Relaxed structures: P63/mmc SrAgP(10-10) on P-4m2 AlInP2(100) [zincblende (110)]

3 cells of SrAgP(10-10) on 5 of AlInP2(100), with [1-21-3] along [02-1]; the film is strained by +5.0% and −0.4% in the plane and −1.0% along its normal. The learned potential PET-MAD placed the film on the substrate, for up to three pairs of terminations. DFT then relaxed up to 6 Å on each side of the interface, with the rest of the substrate held and the rest of the film rigid, and the same atoms of each slab alone.

The interface (36 Ag, 25 Al, 25 In, 86 P and 36 Sr atoms), relaxed in r2SCAN+rVV10:
208
Lattice="-7.9992 5.688 0 -3.9996 -11.3759 0 0 0 56" pbc="T T F"
P -6.004 -7.439 6.772
P -10.004 -1.751 6.772
P -6.004 -1.75 6.772
P -2.005 -1.751 6.772
P -6.004 3.937 6.772
In -8.005 -6.11 7.355
In -4.005 -6.11 7.355
In -8.005 -0.422 7.355
In -4.005 -0.422 7.355
In -8.005 5.266 7.355
P -4 -9.848 8.91
Al -5.999 -8.556 8.861
P -8 -4.16 8.91
P -4 -4.16 8.91
Al -9.998 -2.868 8.861
Al -5.999 -2.868 8.861
Al -1.999 -2.868 8.861
P -8 1.528 8.91
P -4 1.528 8.91
Al -5.999 2.82 8.861
P -5.998 -7.271 10.903
P -9.998 -1.583 10.903
P -5.998 -1.583 10.903
P -1.998 -1.583 10.903
P -5.998 4.105 10.903
In -7.997 -5.705 10.951
In -3.997 -5.706 10.951
In -7.997 -0.017 10.951
In -3.997 -0.018 10.951
In -7.997 5.67 10.951
P -4 -9.826 12.919
Al -5.999 -8.532 12.919
P -7.999 -4.138 12.919
P -4 -4.138 12.919
Al -9.999 -2.844 12.919
Al -5.999 -2.844 12.919
Al -2 -2.844 12.919
P -7.999 1.55 12.919
P -4 1.55 12.919
Al -5.999 2.844 12.919
P -5.999 -7.238 14.919
In -7.999 -5.688 14.919
In -4 -5.688 14.919
P -9.999 -1.55 14.919
P -5.999 -1.55 14.919
P -2 -1.55 14.919
In -7.999 0 14.919
In -4 0 14.919
In 0 0 14.919
P -5.999 4.138 14.919
P -4 -9.826 16.918
Al -5.999 -8.532 16.918
P -7.999 -4.138 16.918
P -4 -4.138 16.918
Al -9.999 -2.844 16.918
Al -5.999 -2.844 16.918
Al -2 -2.844 16.918
P -7.999 1.55 16.918
P -4 1.55 16.918
Al -5.999 2.844 16.918
P -5.999 -7.238 18.918
In -7.999 -5.688 18.918
In -4 -5.688 18.918
P -9.999 -1.55 18.918
P -5.999 -1.55 18.918
P -2 -1.55 18.918
In -7.999 0 18.918
In -4 0 18.918
In 0 0 18.918
P -5.999 4.138 18.918
Al -10.049 -2.885 20.85
P -4.054 -9.852 20.944
Al -6.088 -8.573 20.911
P -4.017 -4.118 20.857
Al -6.022 -2.854 20.867
P -8.047 1.628 20.866
P -8.036 -4.163 20.961
Al -2.035 -2.778 20.988
P -4.047 1.471 21.004
Al -6.008 2.855 20.959
P -10.084 -1.45 22.725
P -6.09 -1.383 22.715
In -4.205 -5.777 22.761
In -8.085 0.104 22.845
P -6.164 -7.299 22.925
In -8.135 -5.722 22.982
In -0.081 0.005 22.993
P -6.099 4.064 23.046
P -1.998 -1.631 23.137
In -3.955 -0.006 23.142
Al -6.305 -3.064 24.242
P -4.231 -3.888 24.384
Al -10.141 -3.048 24.358
P -4.144 -9.628 25.016
Al -6.236 -8.432 25.042
Al -6.118 2.559 25.015
P -8.219 -4.082 25.118
Al -2.023 -3.285 25.066
P -8.016 1.151 25.072
P -4.033 1.396 25.247
Ag -11.532 -5.941 26.076
Ag -8.397 -6.346 26.217
Ag -4.589 -5.302 26.275
P -6.122 -6.985 26.974
P -6.407 3.664 27.131
P -2.75 -3.812 27.32
Sr -7.851 0.695 28.137
Sr -3.797 2.294 28.232
Sr -5.594 -3.055 28.359
Sr -1.715 -1.183 28.389
Sr -3.583 -7.127 28.509
Sr -9.748 -4.919 28.548
Ag -6.653 -6.186 29.449
P -8.661 -2.184 29.501
P -4.601 -9.9 29.635
P -4.692 -0.338 29.563
Ag -6.679 3.444 29.637
Ag -2.673 -4.089 29.771
P -8.67 -6.91 30.8
P -4.729 -5.094 30.779
Ag -6.712 -1.225 30.827
Ag -10.637 -3.15 30.926
Ag -2.693 0.643 30.851
P -8.636 2.528 30.856
Sr -5.664 -7.899 32.107
Sr -7.665 -4.107 32.107
Sr -3.666 -2.211 32.107
Sr -9.664 -0.315 32.107
Sr -5.664 1.581 32.107
Sr -7.665 5.373 32.107
Ag -8.665 -6.95 33.362
Ag -4.666 -5.054 33.362
P -10.662 -3.16 33.376
P -6.663 -1.264 33.376
P -2.663 0.632 33.376
Ag -8.665 2.53 33.362
Ag -4.665 -9.794 34.62
P -6.665 -6.003 34.606
P -2.665 -4.107 34.606
Ag -8.664 -2.21 34.62
Ag -4.665 -0.314 34.62
P -6.665 3.477 34.606
Sr -3.664 -6.951 35.874
Sr -9.665 -5.055 35.875
Sr -5.665 -3.159 35.875
Sr -1.666 -1.263 35.875
Sr -7.664 0.633 35.874
Sr -3.664 2.529 35.874
P -4.663 -9.796 37.143
Ag -6.666 -6.002 37.13
Ag -2.666 -4.106 37.13
P -8.663 -2.212 37.143
P -4.663 -0.316 37.143
Ag -6.666 3.478 37.13
P -8.665 -6.951 38.374
P -4.665 -5.055 38.374
Ag -10.664 -3.158 38.387
Ag -6.664 -1.262 38.387
Ag -2.665 0.634 38.387
P -8.665 2.529 38.374
Sr -5.664 -7.899 39.642
Sr -7.665 -4.107 39.642
Sr -3.666 -2.211 39.642
Sr -9.664 -0.315 39.642
Sr -5.664 1.581 39.642
Sr -7.665 5.373 39.642
Ag -8.665 -6.95 40.897
Ag -4.666 -5.054 40.897
P -10.663 -3.16 40.911
P -6.663 -1.264 40.911
P -2.663 0.632 40.911
Ag -8.665 2.53 40.897
P -6.665 -6.003 42.141
P -2.665 -4.107 42.141
P -6.665 3.477 42.141
Ag -4.665 -9.794 42.155
Ag -8.664 -2.21 42.155
Ag -4.665 -0.314 42.155
Sr -3.664 -6.951 43.409
Sr -9.665 -5.055 43.41
Sr -5.665 -3.159 43.41
Sr -1.666 -1.263 43.41
Sr -7.664 0.633 43.409
Sr -3.664 2.529 43.409
P -4.666 -9.792 44.671
Ag -6.662 -6.004 44.671
Ag -2.663 -4.108 44.671
P -8.665 -2.208 44.671
P -4.666 -0.312 44.671
Ag -6.662 3.476 44.671
Ag -10.666 -3.158 45.906
Ag -6.667 -1.262 45.906
Ag -2.667 0.634 45.906
P -8.663 -6.952 46.018
P -4.663 -5.056 46.018
P -8.663 2.528 46.018
Sr -5.624 -7.884 47.087
Sr -7.702 -4.123 47.086
Sr -3.702 -2.227 47.086
Sr -9.624 -0.3 47.087
Sr -5.624 1.596 47.087
Sr -7.702 5.357 47.086
P -10.651 -3.172 48.419
P -6.651 -1.276 48.419
P -2.651 0.62 48.419
Ag -4.658 -9.797 49.355
Ag -8.658 -2.213 49.355
Ag -4.658 -0.317 49.355

The strained slab of P63/mmc SrAgP(10-10) alone (36 Ag, 36 P and 36 Sr atoms), relaxed in r2SCAN+rVV10:
108
Lattice="-7.9992 5.688 0 -3.9996 -11.3759 0 0 0 38.4" pbc="T T F"
Ag -8.815 -6.958 7.612
Ag -4.816 -5.062 7.611
Ag -8.816 2.522 7.613
P -6.81 -6.022 8.543
P -2.817 -4.114 8.543
P -6.811 3.46 8.543
Sr -3.863 -6.978 9.864
Sr -9.778 -5.048 9.868
Sr -5.776 -3.152 9.867
Sr -1.78 -1.256 9.868
Sr -7.859 0.607 9.865
Sr -3.861 2.502 9.865
P -4.817 -9.806 10.958
P -8.818 -2.222 10.957
P -4.818 -0.326 10.959
Ag -6.82 -6.01 11.05
Ag -2.819 -4.117 11.05
Ag -6.82 3.47 11.05
P -8.819 -6.959 12.292
P -4.819 -5.064 12.292
Ag -10.819 -3.167 12.296
Ag -6.82 -1.272 12.296
Ag -2.819 0.625 12.296
P -8.819 2.52 12.292
Sr -5.819 -7.906 13.55
Sr -9.819 -0.322 13.55
Sr -5.819 1.574 13.55
Sr -7.821 -4.115 13.55
Sr -3.821 -2.219 13.55
Sr -7.821 5.365 13.55
Ag -8.821 -6.958 14.806
Ag -4.821 -5.062 14.806
P -10.818 -3.167 14.819
P -6.818 -1.271 14.819
P -2.819 0.625 14.819
Ag -8.821 2.522 14.806
P -6.82 -6.01 16.049
P -2.821 -4.114 16.049
P -6.82 3.47 16.049
Ag -4.82 -9.801 16.063
Ag -8.82 -2.217 16.063
Ag -4.82 -0.321 16.063
Sr -3.82 -6.958 17.317
Sr -9.821 -5.063 17.318
Sr -5.821 -3.167 17.318
Sr -1.821 -1.271 17.318
Sr -7.819 0.626 17.317
Sr -3.82 2.522 17.317
P -4.819 -9.803 18.587
Ag -6.821 -6.01 18.573
Ag -2.821 -4.114 18.573
P -8.818 -2.219 18.587
P -4.819 -0.323 18.587
Ag -6.821 3.47 18.573
P -8.82 -6.958 19.817
P -4.82 -5.062 19.817
Ag -10.82 -3.165 19.83
Ag -6.82 -1.269 19.83
Ag -2.82 0.627 19.83
P -8.82 2.522 19.817
Sr -5.819 -7.906 21.085
Sr -7.821 -4.115 21.085
Sr -3.821 -2.219 21.085
Sr -9.819 -0.322 21.085
Sr -5.819 1.574 21.085
Sr -7.821 5.365 21.085
Ag -8.821 -6.958 22.341
Ag -4.821 -5.062 22.341
Ag -8.821 2.522 22.341
P -10.818 -3.167 22.354
P -6.818 -1.271 22.354
P -2.819 0.625 22.354
Ag -4.82 -9.801 23.598
P -6.82 -6.01 23.585
P -2.821 -4.114 23.585
Ag -8.82 -2.217 23.598
Ag -4.82 -0.321 23.598
P -6.82 3.47 23.585
Sr -3.82 -6.958 24.853
Sr -9.821 -5.063 24.853
Sr -5.821 -3.167 24.853
Sr -1.821 -1.271 24.853
Sr -7.819 0.626 24.853
Sr -3.82 2.522 24.853
P -4.821 -9.8 26.114
Ag -6.818 -6.011 26.115
Ag -2.818 -4.115 26.115
P -8.821 -2.216 26.114
P -4.821 -0.32 26.114
Ag -6.818 3.469 26.115
Ag -10.822 -3.165 27.349
Ag -6.822 -1.269 27.349
Ag -2.822 0.627 27.349
P -8.819 -6.959 27.461
P -4.819 -5.063 27.461
P -8.819 2.521 27.461
Sr -5.78 -7.891 28.53
Sr -7.857 -4.131 28.529
Sr -3.858 -2.235 28.529
Sr -9.78 -0.308 28.53
Sr -5.78 1.589 28.53
Sr -7.857 5.349 28.529
P -10.806 -3.179 29.863
P -6.807 -1.283 29.863
P -2.807 0.613 29.863
Ag -4.814 -9.804 30.799
Ag -8.813 -2.22 30.799
Ag -4.814 -0.324 30.799

The interface (36 Ag, 25 Al, 25 In, 86 P and 36 Sr atoms), relaxed in r2SCAN+rVV10:
208
Lattice="-7.9992 5.688 0 -3.9996 -11.3759 0 0 0 57.6" pbc="T T F"
P -4.002 -9.929 7.275
P -8.002 -4.241 7.275
P -4.002 -4.241 7.275
P -8.002 1.447 7.275
P -4.002 1.447 7.275
Al -6.002 -8.902 7.949
Al -10.001 -3.214 7.949
Al -6.002 -3.214 7.949
Al -2.002 -3.214 7.949
Al -6.002 2.474 7.949
In -3.998 -11.355 9.4
In -7.998 -5.667 9.4
In -3.998 -5.667 9.4
In -7.998 0.021 9.4
In -3.998 0.021 9.4
P -5.999 -7.213 9.567
P -9.999 -1.525 9.567
P -5.999 -1.525 9.567
P -2 -1.525 9.567
P -5.999 4.163 9.567
P -3.999 -9.85 11.487
Al -5.998 -8.547 11.544
P -7.998 -4.162 11.487
P -3.999 -4.162 11.487
Al -9.998 -2.859 11.544
Al -5.998 -2.859 11.544
Al -1.998 -2.859 11.544
P -7.998 1.526 11.487
P -3.999 1.526 11.487
Al -5.998 2.829 11.544
P -5.999 -7.238 13.516
In -7.999 -5.688 13.516
In -4 -5.688 13.516
P -9.999 -1.55 13.516
P -5.999 -1.55 13.516
P -2 -1.55 13.516
In -7.999 0 13.516
In -4 0 13.516
In 0 0 13.516
P -5.999 4.138 13.516
P -4 -9.826 15.516
Al -5.999 -8.532 15.516
P -7.999 -4.138 15.516
P -4 -4.138 15.516
Al -9.999 -2.844 15.516
Al -5.999 -2.844 15.516
Al -2 -2.844 15.516
P -7.999 1.55 15.516
P -4 1.55 15.516
Al -5.999 2.844 15.516
P -5.999 -7.238 17.516
In -7.999 -5.688 17.516
In -4 -5.688 17.516
P -9.999 -1.55 17.516
P -5.999 -1.55 17.516
P -2 -1.55 17.516
In -7.999 0 17.516
In -4 0 17.516
In 0 0 17.516
P -5.999 4.138 17.516
P -4 -9.826 19.515
Al -5.999 -8.532 19.515
P -7.999 -4.138 19.515
P -4 -4.138 19.515
Al -9.999 -2.844 19.515
Al -5.999 -2.844 19.515
Al -2 -2.844 19.515
P -7.999 1.55 19.515
P -4 1.55 19.515
Al -5.999 2.844 19.515
P -5.978 -7.22 21.435
P -10 -1.492 21.449
In -7.988 -5.714 21.468
In -3.995 -5.634 21.539
In -0.018 -0.055 21.463
In -4.015 -0.024 21.542
P -5.996 4.104 21.547
P -6.008 -1.579 21.564
P -2.01 -1.598 21.563
In -7.974 0.038 21.578
Al -6.104 -8.599 23.343
P -4.036 -9.8 23.43
P -7.968 -4.047 23.413
Al -10.001 -2.844 23.37
P -3.947 -4.11 23.59
P -4.055 1.471 23.6
Al -6.034 2.796 23.57
Al -5.922 -2.772 23.675
Al -1.971 -2.795 23.679
P -8.019 1.491 23.678
In -8.17 -5.932 24.966
In -0.148 -0.267 25.082
P -6.095 -7.194 25.162
In -3.911 -6.073 25.166
P -9.896 -1.933 25.474
In -7.935 -0.276 25.584
P -6.115 4.074 25.628
In -3.975 -0.02 25.715
P -5.895 -1.741 25.801
P -2.026 -1.66 25.802
Ag -6.186 1.946 27.005
Ag -6.198 -8.373 27.233
Ag -2.375 -5.945 27.399
P -3.931 1.505 27.99
P -8.239 0.707 28.096
P -4.409 -7.004 28.363
Sr -5.585 -0.791 28.989
Sr -9.49 -2.574 29.32
Sr -7.272 -6.278 29.421
Sr -7.564 3.331 29.411
Sr -5.357 -10.187 29.537
Sr -3.463 -4.244 29.553
P -10.368 -5.35 30.498
P -6.447 -3.422 30.523
Ag -4.427 2.056 30.483
P -2.35 -1.583 30.637
Ag -8.377 0.31 30.604
Ag -4.388 -7.218 30.795
P -6.459 -8.214 31.817
Ag -4.474 -2.398 31.846
P -6.43 1.365 31.812
P -2.33 -6.314 31.867
Ag -8.408 -4.384 31.852
Ag -0.344 -0.601 31.912
Sr -3.392 -9.126 33.111
Sr -9.393 -7.23 33.111
Sr -5.393 -5.334 33.111
Sr -1.393 -3.438 33.111
Sr -7.391 -1.542 33.111
Sr -3.392 0.354 33.111
Ag -6.393 -8.177 34.366
Ag -2.393 -6.281 34.366
P -8.39 -4.386 34.38
P -4.391 -2.49 34.38
P -0.391 -0.595 34.38
Ag -6.393 1.303 34.366
P -4.392 -7.229 35.61
Ag -10.392 -5.333 35.624
Ag -6.392 -3.437 35.624
Ag -2.392 -1.541 35.624
P -8.392 0.355 35.61
P -4.392 2.251 35.61
Sr -5.391 -10.073 36.878
Sr -7.393 -6.282 36.879
Sr -3.393 -4.386 36.879
Sr -9.391 -2.49 36.878
Sr -5.391 -0.594 36.878
Sr -7.393 3.198 36.879
Ag -4.393 -7.229 38.134
P -10.39 -5.334 38.147
P -6.39 -3.438 38.147
P -2.391 -1.543 38.147
Ag -8.393 0.355 38.134
Ag -4.393 2.251 38.134
P -6.392 -8.177 39.378
P -2.393 -6.281 39.378
Ag -8.392 -4.385 39.391
Ag -4.392 -2.489 39.391
Ag -0.393 -0.593 39.391
P -6.392 1.302 39.378
Sr -3.392 -9.126 40.646
Sr -9.393 -7.23 40.646
Sr -5.393 -5.334 40.646
Sr -1.393 -3.438 40.646
Sr -7.391 -1.542 40.646
Sr -3.392 0.354 40.646
Ag -6.393 -8.177 41.901
Ag -2.393 -6.281 41.901
P -8.39 -4.386 41.915
P -4.391 -2.49 41.915
P -0.391 -0.595 41.915
Ag -6.393 1.303 41.901
P -4.392 -7.229 43.145
P -8.392 0.355 43.145
P -4.392 2.251 43.145
Ag -10.392 -5.333 43.159
Ag -6.392 -3.437 43.159
Ag -2.392 -1.541 43.159
Sr -5.391 -10.073 44.413
Sr -7.393 -6.282 44.414
Sr -3.393 -4.386 44.414
Sr -9.391 -2.49 44.413
Sr -5.391 -0.594 44.413
Sr -7.393 3.198 44.414
Ag -4.39 -7.23 45.675
P -10.393 -5.331 45.675
P -6.393 -3.435 45.675
P -2.393 -1.539 45.675
Ag -8.39 0.354 45.675
Ag -4.39 2.249 45.675
Ag -8.394 -4.385 46.91
Ag -4.394 -2.489 46.91
Ag -0.395 -0.593 46.91
P -6.391 -8.179 47.022
P -2.391 -6.283 47.022
P -6.391 1.301 47.022
Sr -3.352 -9.111 48.091
Sr -9.429 -7.246 48.09
Sr -5.429 -5.35 48.09
Sr -1.43 -3.454 48.09
Sr -7.352 -1.527 48.091
Sr -3.352 0.369 48.091
P -8.378 -4.398 49.423
P -4.379 -2.502 49.423
P -0.379 -0.606 49.423
Ag -10.385 -5.336 50.359
Ag -6.386 -3.439 50.359
Ag -2.386 -1.544 50.359
